Relaxed crystal structures

Bi3SbO7 (Cmcm), relaxed in r2SCAN:
{"group": "Cmcm", "cell": {"a": 7.7, "b": 10.956, "c": 7.647}, "sites": [["Bi", "4a", 0, 0, 0], ["Bi", "8g", 0.2384, 0.2559, 0.25], ["Sb", "4b", 0, 0.5, 0], ["O", "4c", 0, 0.1327, 0.25], ["O", "4c", 0, 0.444, 0.25], ["O", "4c", 0, 0.8674, 0.25], ["O", "16h", 0.189, 0.3792, 0.5381]]}
